Relaxed structures: P63/mcm Sc5Ge3(0001) on R3m InSe(0001)

1 cell of Sc5Ge3(0001) on 4 of InSe(0001), with [2-1-10] along [1-210]; the film is strained by +1.5% and +1.5% in the plane and −0.6% along its normal. The learned potential PET-MAD placed the film on the substrate, for up to three pairs of terminations. DFT then relaxed up to 6 Å on each side of the interface, with the rest of the substrate held and the rest of the film rigid, and the same atoms of each slab alone.

The interface (12 Ge, 24 In, 20 Sc and 24 Se atoms), relaxed in r2SCAN+rVV10:
80
Lattice="8.044 0 0 -4.022 6.9663 0 0 0 48" pbc="T T F"
Se 0.005 0.006 6.965
Se 4.027 0.006 6.965
Se -2.006 3.489 6.965
Se 2.016 3.489 6.965
In 0.005 2.328 8.238
In 4.027 2.328 8.238
In -2.006 5.812 8.238
In 2.016 5.812 8.238
In 0 2.322 11.034
In 4.022 2.322 11.034
In -2.011 5.805 11.034
In 2.011 5.805 11.034
Se 0 0 12.304
Se 4.022 0 12.304
Se -2.011 3.483 12.304
Se 2.011 3.483 12.304
Se 0 2.322 15.409
Se 4.022 2.322 15.409
Se -2.011 5.805 15.409
Se 2.011 5.805 15.409
In 2.011 1.161 16.678
In 6.033 1.161 16.678
In 0 4.644 16.678
In 4.022 4.644 16.678
In 2.011 1.161 19.466
In 6.033 1.161 19.466
In 0 4.644 19.466
In 4.022 4.644 19.466
Se 0 2.322 20.737
Se 4.022 2.322 20.737
Se -2.011 5.805 20.737
Se 2.011 5.805 20.737
Se 2.011 1.161 23.841
Se 6.033 1.161 23.841
Se 0 4.644 23.841
Se 4.022 4.644 23.841
In 0.032 0.038 25.092
In 2.018 3.443 25.148
In 5.99 3.484 25.059
In -0.001 6.951 25.187
In -1.205 3.768 27.698
In 3.32 6.318 27.698
In 1.561 4.148 27.819
In 3.963 0.011 28.286
Se 6.474 1.543 29.325
Se -2.685 5.511 29.43
Se 2.39 2.629 29.869
Sc 0.62 0.868 30.835
Sc 4.811 3.232 30.838
Se 0.642 5.713 30.854
Sc 1.692 3.797 32.417
Ge -0.891 2.744 32.558
Sc -1.252 5.496 32.628
Ge 3.908 5.505 32.592
Sc 5.71 0.222 32.684
Ge 3.11 1.335 32.736
Sc 0.69 0.844 33.943
Sc 4.739 3.191 33.942
Ge 2.289 2.75 35.418
Sc 3.755 0.22 35.495
Ge 6.304 1.254 35.459
Sc -0.271 3.798 35.454
Ge -2.447 5.496 35.459
Sc 2.667 5.493 35.463
Sc 0.703 0.858 36.931
Sc 4.725 3.18 36.932
Sc 5.717 0.254 38.345
Sc 1.694 3.788 38.342
Sc -1.276 5.504 38.341
Ge 3.158 1.25 38.362
Ge -0.862 2.789 38.359
Ge 3.837 5.504 38.365
Sc 0.7 0.861 39.981
Sc 4.724 3.178 39.983
Sc 3.664 0.372 41.122
Ge 6.234 1.151 41.129
Ge 2.215 2.884 41.127
Sc -0.356 3.67 41.115
Ge -2.319 5.502 41.121
Sc 2.823 5.502 41.126

The strained slab of P63/mcm Sc5Ge3(0001) alone (12 Ge and 20 Sc atoms), relaxed in r2SCAN+rVV10:
32
Lattice="8.044 0 0 -4.022 6.9663 0 0 0 23.04" pbc="T T F"
Sc 0.699 0.847 6.49
Sc 4.694 3.182 6.49
Ge 3.133 1.249 7.741
Ge -0.888 2.772 7.734
Ge 3.827 5.492 7.739
Sc 5.733 0.307 8.137
Sc 1.704 3.712 8.119
Sc -1.37 5.487 8.119
Sc 0.683 0.84 9.351
Sc 4.698 3.167 9.352
Ge 6.27 1.237 10.832
Ge 2.253 2.769 10.823
Ge -2.461 5.49 10.824
Sc 3.719 0.228 10.876
Sc -0.304 3.783 10.86
Sc 2.649 5.49 10.877
Sc 0.684 0.849 12.31
Sc 4.705 3.171 12.311
Sc 5.697 0.245 13.724
Ge 3.138 1.241 13.742
Ge -0.882 2.78 13.738
Sc 1.674 3.779 13.722
Sc -1.296 5.495 13.72
Ge 3.817 5.495 13.744
Sc 0.68 0.852 15.361
Sc 4.704 3.169 15.362
Sc 3.644 0.363 16.501
Ge 6.214 1.142 16.509
Ge 2.195 2.875 16.506
Sc -0.376 3.661 16.494
Ge -2.339 5.493 16.501
Sc 2.804 5.493 16.505

The interface (12 Ge, 24 In, 20 Sc and 24 Se atoms), relaxed in r2SCAN+rVV10:
80
Lattice="8.044 0 0 -4.022 6.9663 0 0 0 50.4" pbc="T T F"
Se 0.005 0.006 7.545
Se 4.027 0.006 7.545
Se -2.006 3.489 7.545
Se 2.016 3.489 7.545
In 0.005 2.328 8.818
In 4.027 2.328 8.818
In -2.006 5.812 8.818
In 2.016 5.812 8.818
In 0 2.322 11.614
In 4.022 2.322 11.614
In -2.011 5.805 11.614
In 2.011 5.805 11.614
Se 0 0 12.884
Se 4.022 0 12.884
Se -2.011 3.483 12.884
Se 2.011 3.483 12.884
Se 0 2.322 15.988
Se 4.022 2.322 15.988
Se -2.011 5.805 15.988
Se 2.011 5.805 15.988
In 2.011 1.161 17.258
In 6.033 1.161 17.258
In 0 4.644 17.258
In 4.022 4.644 17.258
In 2.011 1.161 20.046
In 6.033 1.161 20.046
In 0 4.644 20.046
In 4.022 4.644 20.046
Se 0 2.322 21.317
Se 4.022 2.322 21.317
Se -2.011 5.805 21.317
Se 2.011 5.805 21.317
Se 2.011 1.161 24.421
Se 6.033 1.161 24.421
Se 0 4.644 24.421
Se 4.022 4.644 24.421
In 6.029 3.457 25.732
In -3.973 6.951 25.715
In -0.031 6.955 25.679
In 2.007 3.487 25.753
In 3.982 3.142 27.959
In -0.038 3.778 28.156
In 7.346 0.068 28.414
In 4.604 0.341 28.395
Se 3.615 4.794 30.001
Se 0.648 1.724 30.067
Se -0.332 5.693 30.253
Se 5.178 1.833 31.043
Sc -2.679 6.401 31.11
Sc -0.7 1.839 32.53
Sc 4.228 3.587 32.681
Sc 0.338 6.958 32.703
Ge -1.228 4.527 33.043
Ge 2.942 6.092 33.01
Ge 2.126 1.733 33.059
Sc 1.29 4.135 34.109
Sc -2.709 6.417 34.249
Ge 0.486 1.812 35.65
Sc 6.337 0.098 35.717
Sc 3.377 1.782 35.741
Sc -1.746 3.504 35.728
Ge 3.734 4.53 35.702
Ge -0.244 6.022 35.702
Sc 1.318 4.118 37.191
Sc -2.704 6.44 37.189
Sc 4.36 0.09 38.597
Sc -0.737 1.801 38.599
Ge 2.205 1.767 38.631
Sc 4.351 3.499 38.598
Ge -1.164 4.525 38.631
Ge 2.913 6.064 38.63
Sc 1.32 4.12 40.015
Sc -2.706 6.436 40.272
Sc 6.384 0.078 41.334
Sc 3.33 1.751 41.334
Sc -1.739 3.556 41.339
Ge 0.42 1.895 41.555
Ge 3.698 4.448 41.563
Ge -0.154 6.011 41.56
Sc 1.314 4.12 42.859

The strained slab of P63/mcm Sc5Ge3(0001) alone (12 Ge and 20 Sc atoms), relaxed in r2SCAN+rVV10:
32
Lattice="8.044 0 0 -4.022 6.9663 0 0 0 25.6" pbc="T T F"
Sc -2.699 6.426 7.105
Ge 2.234 1.707 8.377
Ge -1.207 4.511 8.356
Ge 2.951 6.087 8.374
Sc -0.641 1.809 8.641
Sc 4.298 3.539 8.64
Sc 0.324 6.954 8.652
Sc 1.329 4.098 9.737
Sc -2.692 6.422 9.955
Ge 0.448 1.801 11.338
Ge 3.756 4.487 11.34
Ge -0.213 6.021 11.343
Sc 6.351 0.07 11.364
Sc 3.374 1.774 11.367
Sc -1.71 3.498 11.368
Sc 1.329 4.099 12.809
Sc -2.693 6.422 12.808
Sc 4.371 0.071 14.216
Ge 2.216 1.748 14.25
Sc -0.726 1.782 14.218
Sc 4.362 3.481 14.217
Ge 2.924 6.045 14.249
Ge -1.153 4.507 14.25
Sc 1.331 4.102 15.634
Sc -2.695 6.418 15.891
Sc 6.395 0.06 16.953
Sc 3.341 1.733 16.952
Sc -1.728 3.538 16.958
Ge 0.431 1.877 17.174
Ge 3.709 4.43 17.182
Ge -0.143 5.993 17.179
Sc 1.325 4.102 18.478

The interface (12 Ge, 24 In, 20 Sc and 24 Se atoms), relaxed in r2SCAN+rVV10:
80
Lattice="8.044 0 0 -4.022 6.9663 0 0 0 50.4" pbc="T T F"
Se 0.005 0.006 7.679
Se 4.027 0.006 7.679
Se -2.006 3.489 7.679
Se 2.016 3.489 7.679
In 0.005 2.328 8.952
In 4.027 2.328 8.952
In -2.006 5.812 8.952
In 2.016 5.812 8.952
In 0 2.322 11.748
In 4.022 2.322 11.748
In -2.011 5.805 11.748
In 2.011 5.805 11.748
Se 0 0 13.018
Se 4.022 0 13.018
Se -2.011 3.483 13.018
Se 2.011 3.483 13.018
Se 0 2.322 16.123
Se 4.022 2.322 16.123
Se -2.011 5.805 16.123
Se 2.011 5.805 16.123
In 2.011 1.161 17.392
In 6.033 1.161 17.392
In 0 4.644 17.392
In 4.022 4.644 17.392
In 2.011 1.161 20.18
In 6.033 1.161 20.18
In 0 4.644 20.18
In 4.022 4.644 20.18
Se 0 2.322 21.451
Se 4.022 2.322 21.451
Se -2.011 5.805 21.451
Se 2.011 5.805 21.451
Se 2.011 1.161 24.555
Se 6.033 1.161 24.555
Se 0 4.644 24.555
Se 4.022 4.644 24.555
In 8.024 0.002 25.806
In -2.001 3.495 25.806
In 2.017 3.467 25.805
In 4.021 0.003 25.853
In -2.009 3.517 28.588
In 2.087 3.451 28.581
In 4.015 6.893 28.583
In 0.041 6.946 28.69
Se 1.952 1.089 29.929
Se 6.075 1.245 29.93
Se 0.104 4.571 29.93
Se 4.038 4.616 29.937
Sc 1.107 0.488 32.693
Sc 5.984 2.241 32.699
Sc 1.045 4.105 32.677
Ge 3.122 2.298 32.817
Ge -1.53 4.942 32.822
Ge 2.522 6.557 32.839
Sc 4.057 4.594 33.947
Sc 0.027 6.927 33.959
Sc 7.098 0.575 35.548
Sc 1.988 2.274 35.535
Ge 4.907 2.271 35.536
Sc -0.95 3.966 35.538
Ge 1.615 5.022 35.515
Ge -2.405 6.493 35.527
Sc 4.053 4.594 36.998
Sc 0.028 6.917 36.999
Sc 1.012 0.58 38.419
Sc 6.116 2.276 38.417
Sc 1.013 3.976 38.419
Ge 3.168 2.277 38.469
Ge -1.537 4.992 38.469
Ge 2.488 6.527 38.468
Sc 4.053 4.598 39.928
Sc 0.032 6.919 39.93
Sc 7.091 0.571 41.18
Sc 2 2.278 41.187
Sc -0.95 3.981 41.182
Ge 4.879 2.276 41.529
Ge 1.634 5.048 41.535
Ge -2.388 6.471 41.528
Sc 4.058 4.6 42.78
Sc 0.03 6.927 42.781

The strained slab of P63/mcm Sc5Ge3(0001) alone (12 Ge and 20 Sc atoms), relaxed in r2SCAN+rVV10:
32
Lattice="8.044 0 0 -4.022 6.9663 0 0 0 23.04" pbc="T T F"
Sc 1.071 0.458 6.529
Ge 3.077 2.263 6.466
Sc 5.993 2.261 6.529
Sc 1.071 4.063 6.525
Ge -1.492 4.901 6.466
Ge 2.528 6.587 6.484
Sc 4.056 4.58 7.633
Sc 0.026 6.908 7.633
Sc 7.09 0.556 9.275
Sc 1.994 2.26 9.265
Ge 4.915 2.26 9.285
Sc -0.952 3.961 9.265
Ge 1.61 4.998 9.276
Ge -2.413 6.491 9.285
Sc 4.053 4.58 10.725
Sc 0.027 6.904 10.725
Sc 1.011 0.567 12.15
Sc 6.115 2.263 12.147
Sc 1.012 3.963 12.149
Ge 3.167 2.263 12.199
Ge -1.537 4.979 12.2
Ge 2.487 6.513 12.198
Sc 4.053 4.585 13.658
Sc 0.032 6.906 13.66
Sc 7.091 0.558 14.91
Sc 2 2.265 14.917
Sc -0.95 3.968 14.912
Ge 4.878 2.263 15.259
Ge 1.633 5.035 15.265
Ge -2.388 6.458 15.259
Sc 4.057 4.587 16.51
Sc 0.029 6.914 16.511
